Relaxed surfaces of KSbS2 (C2/c)

Miller indices refer to the conventional cell with roughly a = 14.5 Å, b = 4.2 Å, c = 14.5 Å, beta = 99.1°. A slab's termination, or an adsorbate's site, needn't be the most stable one. Unless it was free, the lattice is the bulk crystal's, which may come from another functional.

A (102) slab (16 K, 32 S and 16 Sb atoms), relaxed in r2SCAN+rVV10 with the first 32 atoms held:
64
Lattice="4.1001 0 0 0 34.5259 0 0 0 25.1112" pbc="T T F"
S 2.124 6.26 10.777
S 1.976 23.523 10.777
Sb 3.904 4.231 10.908
Sb 0.196 21.494 10.908
S 2.151 14.843 11.029
S 1.949 32.106 11.029
K 0 0 11.057
S 2.151 2.42 11.085
K 0.074 8.631 11.057
K 0 17.263 11.057
S 1.949 19.683 11.085
K 4.026 25.894 11.057
Sb 3.904 13.032 11.206
Sb 0.196 30.295 11.206
S 2.124 11.003 11.338
S 1.976 28.266 11.338
S 0.074 13.007 13.774
S 4.026 30.27 13.774
Sb 1.854 10.978 13.905
Sb 2.246 28.241 13.905
S 3.999 4.327 14.026
S 0.101 21.59 14.026
K 2.05 6.747 14.054
S 0.101 9.167 14.082
K 2.124 15.379 14.054
K 2.05 24.01 14.054
S 3.999 26.43 14.082
K 1.976 32.641 14.054
Sb 2.246 2.516 14.203
Sb 1.854 19.779 14.203
S 4.026 0.487 14.334
S 0.074 17.75 14.334
K 2.17 1.89 7.949
K 1.93 19.153 7.949
K 2.002 10.59 8.021
K 2.098 27.853 8.021
S 0.056 8.128 8.095
S 3.97 16.744 8.118
S 4.044 25.391 8.095
S 0.13 34.007 8.118
Sb 1.736 6.343 8.284
Sb 2.439 14.882 8.316
Sb 2.364 23.605 8.284
Sb 1.661 32.145 8.316
S 0.079 4.268 8.403
S 3.971 12.927 8.4
S 4.021 21.531 8.403
S 0.129 30.19 8.4
S 1.971 2.479 16.708
S 1.921 11.083 16.711
S 2.129 19.742 16.708
S 2.179 28.346 16.711
Sb 0.314 0.405 16.827
Sb 0.389 9.128 16.795
Sb 3.786 17.667 16.827
Sb 3.711 26.391 16.795
S 1.92 7.266 16.993
S 2.106 15.882 17.016
S 2.18 24.529 16.993
S 1.994 33.144 17.016
K 4.052 13.42 17.09
K 0.048 30.683 17.09
K 3.98 4.857 17.162
K 0.12 22.12 17.162

A (203) slab (24 K, 48 S and 24 Sb atoms), relaxed in r2SCAN+rVV10 with the first 34 atoms held:
96
Lattice="8.2002 0 0 -2.0501 27.94 0 0 0 26.6695" pbc="T T F"
K -0.074 12.972 11.483
K 4.026 12.972 11.483
S 1.976 15.299 12.016
S 6.076 15.299 12.016
Sb 0.196 17.331 12.103
Sb 4.296 17.331 12.103
S 1.949 19.15 12.122
S 6.049 19.15 12.122
K 0 21.553 12.409
K 4.1 21.553 12.409
S 2.151 23.957 12.696
S 6.251 23.957 12.696
Sb -0.196 25.776 12.715
Sb 3.904 25.776 12.715
S -1.976 27.807 12.802
S 2.124 27.807 12.802
K 2.124 2.195 13.335
K 6.224 2.195 13.335
S 0.074 4.523 13.868
S 4.174 4.523 13.868
Sb 1.854 6.554 13.955
Sb 5.954 6.554 13.955
S 0.101 8.373 13.973
S 4.201 8.373 13.973
K 2.05 10.777 14.261
K 6.15 10.777 14.261
S -0.101 13.18 14.548
S 3.999 13.18 14.548
Sb 2.246 14.999 14.566
Sb 6.346 14.999 14.566
S -0.074 17.03 14.653
S 4.026 17.03 14.653
K 1.976 19.358 15.186
K 6.076 19.358 15.186
K 6.207 7.449 7.188
S 0.339 8.888 8.298
S 3.895 8.933 8.279
Sb 2.024 10.756 8.444
Sb 6.14 11.4 8.374
S 4.323 12.998 8.415
S -0.086 12.864 8.478
K 6.298 15.385 8.641
K 2.177 15.233 8.69
S 0.195 17.548 9.285
S 4.232 17.57 9.297
Sb 1.695 19.502 9.433
Sb 5.78 19.499 9.436
S 0.149 21.372 9.433
S 4.266 21.385 9.428
K 2.18 23.755 9.546
K 6.297 23.752 9.544
S 6.224 6.828 10.229
Sb 3.819 0.232 10.345
S 2.153 2.028 10.313
S 6.201 1.993 10.31
S 0.08 26.083 10.267
S 4.202 26.076 10.276
Sb 7.914 0.214 10.351
K -0.002 4.365 10.545
K 4.123 4.489 10.568
Sb 4.336 8.659 10.675
Sb 0.144 8.395 10.752
S 6.037 10.673 10.809
S 1.921 6.682 10.907
S 2.082 10.631 10.89
S 4.163 21.617 15.861
S -0.052 21.655 15.881
K 4.064 0.04 16.117
Sb 6.407 23.658 16.056
Sb 2.186 23.882 16.07
K -2.002 27.788 16.062
S 0.056 25.477 16.175
Sb -0.185 4.037 16.329
Sb 3.806 4.287 16.336
S 3.953 25.633 16.318
S 6.356 2.265 16.352
S 2.037 2.45 16.355
S 6.172 6.271 16.358
S 2.181 6.23 16.508
K 0.107 8.542 17.139
K 4.226 8.594 17.132
S 2.171 10.958 17.235
S 6.293 10.952 17.239
Sb -0.385 12.833 17.242
Sb 3.709 12.83 17.237
S 2.182 14.773 17.368
S 6.276 14.769 17.371
K 0.071 17.028 18.016
K 4.172 17.032 18.013
S 2.056 19.422 18.19
S 6.171 19.393 18.226
Sb 0.356 21.204 18.329
Sb 4.473 21.184 18.261
S 6.202 23.245 18.465
S 1.964 23.284 18.46
K 4.074 25.201 19.338

A (101) slab (24 K, 48 S and 24 Sb atoms), relaxed in r2SCAN+rVV10:
96
Lattice="8.2002 0 0 0 21.8691 0 0 0 29.7536" pbc="T T F"
K 6.055 3.519 7.44
K 4.096 14.34 7.474
S 3.712 4.778 8.735
S 0.174 4.894 8.664
S 1.798 15.766 8.68
S 6.407 15.764 8.69
Sb 1.997 6.62 9.132
Sb 0.081 17.582 9.052
Sb 4.182 18.19 9.124
Sb 6.125 7.303 9.158
S 6.032 19.773 9.335
S 7.978 8.851 9.375
S 2.169 19.604 9.49
S 4.221 8.751 9.607
K 2.011 10.926 10.107
K 0.015 0.065 10.211
K 4.094 0.069 10.161
S 6.023 2.506 10.364
K 6.094 11.137 10.406
S 3.942 13.355 10.377
S 0.112 13.294 10.935
S 2.181 2.221 11.03
Sb 2.055 14.884 11.019
Sb 4.018 3.941 11.058
Sb 8.003 4.313 11.077
Sb 6.148 15.254 11.072
S 4.287 17.167 11.408
S 1.849 6.17 11.541
S 6.264 6.203 11.456
S 8.06 17.117 11.465
K 8.159 8.516 12.443
K 2.104 19.124 12.504
K 6.158 19.433 12.451
K 4.038 8.164 12.599
S 2.157 10.569 13.334
S 0.207 21.433 13.413
S 3.981 21.487 13.357
S 5.92 10.406 13.55
Sb 2.305 1.445 13.727
Sb 8.152 12.783 13.83
Sb 6.29 1.797 13.881
Sb 3.905 12.255 13.906
S 8.07 3.531 14.08
S 1.918 14.288 14.184
S 4.231 3.296 14.263
S 6.37 14.412 14.292
K 4.091 16.472 14.715
K 2.05 5.667 14.877
K 6.15 5.667 14.877
K 0.009 16.732 15.039
S 8.069 8.038 15.49
S 5.931 18.792 15.462
S 2.182 18.916 15.57
S 4.23 7.804 15.673
Sb 0.195 20.949 15.848
Sb 6.01 9.537 15.872
Sb 4.148 20.421 15.924
Sb 1.796 9.89 16.027
S 6.38 0.929 16.203
S 3.893 11.771 16.34
S 1.944 0.765 16.419
S 0.119 11.717 16.396
K 0.062 3.171 17.155
K 1.996 14.079 17.249
K 4.142 2.819 17.31
K 6.142 13.771 17.302
S 2.251 5.165 18.212
S 6.036 5.132 18.297
S 8.013 16.037 18.345
S 4.24 16.087 18.288
Sb 4.298 7.022 18.677
Sb 0.082 7.394 18.695
S 1.919 9.114 18.723
Sb 6.152 17.95 18.682
Sb 2.045 18.32 18.735
S 3.989 19.91 18.818
K 6.206 0.197 19.348
S 6.277 8.829 19.389
S 0.158 19.849 19.377
K 4.085 11.269 19.542
K 2.089 0.409 19.646
K 0.006 11.265 19.593
S 8.079 2.584 20.147
S 1.931 13.6 20.264
S 4.322 2.484 20.378
S 6.268 13.431 20.419
Sb 6.175 4.032 20.595
Sb 2.103 4.715 20.622
Sb 8.119 15.014 20.63
Sb 4.019 15.622 20.701
S 0.388 6.557 21.019
S 3.926 6.441 21.09
S 2.302 17.438 21.073
S 5.893 17.44 21.064
K 6.245 7.816 22.314
K 0.004 18.864 22.28

A (11-1) slab (24 K, 48 S and 24 Sb atoms), relaxed in r2SCAN+rVV10 with the first 36 atoms held:
96
Lattice="14.7417 0 0 3.1664 14.9933 0 0 0 27.076" pbc="T T F"
S 10.82 4.814 11.619
S 12.403 12.31 11.619
K 8.384 7.056 11.749
K 9.967 14.553 11.749
S 4.364 1.803 11.879
S 5.948 9.299 11.879
Sb 2.339 3.308 12.424
Sb 3.922 10.805 12.424
S 14.568 5.145 12.648
S 16.151 12.642 12.648
K 12.375 7.292 12.778
K 13.958 14.789 12.778
S 8.614 1.954 12.959
S 10.197 9.451 12.959
Sb 6.154 3.833 13.36
S 3.978 5.222 13.4
Sb 7.737 11.329 13.36
S 5.562 12.719 13.4
K 0 0 13.668
K 1.583 7.497 13.668
S 12.347 2.275 13.937
S 13.93 9.771 13.937
Sb 10.171 3.664 13.976
Sb 11.754 11.161 13.976
S 7.711 5.542 14.378
S 9.294 13.039 14.378
K 3.95 0.204 14.559
K 5.533 7.701 14.559
S 1.757 2.351 14.689
S 3.34 9.848 14.689
Sb 13.986 4.188 14.912
Sb 15.569 11.685 14.912
S 11.961 5.694 15.457
S 13.544 13.191 15.457
K 7.941 0.44 15.588
K 9.524 7.937 15.588
S 10.699 11.597 7.927
K 8.3 13.361 8.028
K 6.946 6.021 8.116
S 3.53 1.033 8.343
S 5.069 8.367 8.263
Sb 1.408 2.461 8.702
K 12.711 13.762 8.677
S 13.411 4.325 8.846
K 11.251 6.546 8.849
Sb 2.546 10.262 8.791
S 15.119 11.67 8.87
S 8.681 8.493 9.135
S 7.229 1.144 9.297
Sb 6.561 9.846 9.381
S 2.694 4.35 9.486
S 4.089 11.926 9.55
Sb 5.061 2.656 9.596
K 15.195 6.655 9.67
K 16.636 14.181 9.818
S 11 1.29 10.044
S 12.833 8.887 10.014
Sb 10.498 10.515 10.007
Sb 9.001 2.647 10.466
K 4.312 6.747 10.738
K 5.922 14.152 10.703
S 0.692 1.47 10.824
S 2.169 9.02 10.916
Sb 12.85 3.414 10.976
S 6.673 4.66 11.009
Sb 14.308 10.636 11.032
S 8.325 12.132 11.066
S 5.607 2.607 16.022
S 6.902 10 16.195
Sb 5.069 11.593 16.244
S 9.485 2.843 16.363
S 15.615 6.01 16.48
Sb 3.688 4.194 16.61
S 17.224 13.553 16.592
K 11.841 0.867 16.819
Sb 7.488 4.621 16.835
K 13.508 8.237 16.764
S 11.391 10.411 16.792
Sb 8.843 12.313 16.852
S 5.288 6.137 17.33
S 6.841 13.649 17.283
K 1.32 0.957 17.563
K 2.805 8.216 17.563
Sb 12.656 12.227 17.649
S 13.77 3.065 17.765
Sb 11.284 4.852 17.785
S 15.304 10.542 17.78
S 9.183 6.28 18.018
S 10.558 13.774 17.982
S 4.233 10.812 18.525
Sb 14.918 5.001 18.624
Sb 16.881 12.172 18.581
K 5.273 1.113 18.746
S 3.051 3.254 18.71
K 6.845 8.35 18.836
S 12.8 6.359 19.061
